Relaxed crystal structures

Hf4NbTe2 (I4/mmm), relaxed in r2SCAN+rVV10:
{"group": "I4/mmm", "cell": {"a": 3.699, "c": 24.119}, "sites": [["Nb", "2a", 0, 0, 0], ["Hf", "4e", 0, 0, 0.4405], ["Hf", "4e", 0, 0, 0.1316], ["Te", "4e", 0, 0, 0.313]]}

TaNb2Te (P4/nmm), relaxed in r2SCAN+rVV10:
{"group": "P4/nmm", "origin": 2, "cell": {"a": 3.44, "c": 14.006}, "sites": [["Ta", "2c", 0.25, 0.25, 0.0569], ["Nb", "2c", 0.25, 0.25, 0.8321], ["Nb", "2c", 0.25, 0.25, 0.2783], ["Te", "2c", 0.25, 0.25, 0.6147]]}

TiNb2Te (P4/nmm), relaxed in r2SCAN+rVV10:
{"group": "P4/nmm", "origin": 2, "cell": {"a": 3.431, "c": 13.835}, "sites": [["Nb", "2c", 0.25, 0.25, 0.0575], ["Nb", "2c", 0.25, 0.25, 0.8303], ["Ti", "2c", 0.25, 0.25, 0.2834], ["Te", "2c", 0.25, 0.25, 0.6164]]}

Ti3Te (Pm-3n), relaxed in r2SCAN+rVV10:
{"group": "Pm-3n", "cell": {"a": 5.172}, "sites": [["Te", "2a", 0, 0, 0], ["Ti", "6c", 0.25, 0, 0.5]]}

Ti5NbTe2 (P-4m2), relaxed in r2SCAN+rVV10:
{"group": "P-4m2", "cell": {"a": 5.184, "c": 5.181}, "sites": [["Nb", "1a", 0, 0, 0], ["Ti", "1d", 0, 0, 0.5], ["Ti", "4k", 0.2516, 0.5, 0.2426], ["Te", "2g", 0, 0.5, 0.7406]]}

HfTi5Te2 (P-4m2), relaxed in r2SCAN+rVV10:
{"group": "P-4m2", "cell": {"a": 5.235, "c": 5.26}, "sites": [["Hf", "1a", 0, 0, 0], ["Ti", "1d", 0, 0, 0.5], ["Ti", "4k", 0.2514, 0.5, 0.2467], ["Te", "2g", 0, 0.5, 0.7428]]}
